Relaxed structures from a DFT study of gaseous B(OH)2; name: dihydroxoboron

They can include metastable forms and fragments. An ion may have rearranged or come apart. Learned potentials proposed many of the starting structures.

The neutral form of B(OH)2 (1 B, 2 H and 2 O atoms, doublet), relaxed in ωB97X-D3(BJ):
5
pbc="F F F"
B 0.046 0.301 0.031
O 0.288 -0.296 -1.16
H 0.609 0.311 -1.831
O -0.402 -0.421 1.085
H -0.54 0.105 1.875

The cation of B(OH)2 (1 B, 2 H and 2 O atoms, charge +1, singlet), relaxed in ωB97X-D3(BJ):
5
pbc="F F F"
B -0.104 0.048 -0.032
O 0.215 0.099 -1.251
H 0.621 -0.535 -1.86
O -0.552 0.056 1.146
H -0.181 0.332 1.997

The anion of B(OH)2 (1 B, 2 H and 2 O atoms, charge -1, singlet), relaxed in ωB97X-D3(BJ):
5
pbc="F F F"
B 0.068 0.408 0.061
O 0.285 -0.295 -1.146
H 0.608 0.364 -1.761
O -0.419 -0.501 1.027
H -0.541 0.023 1.819
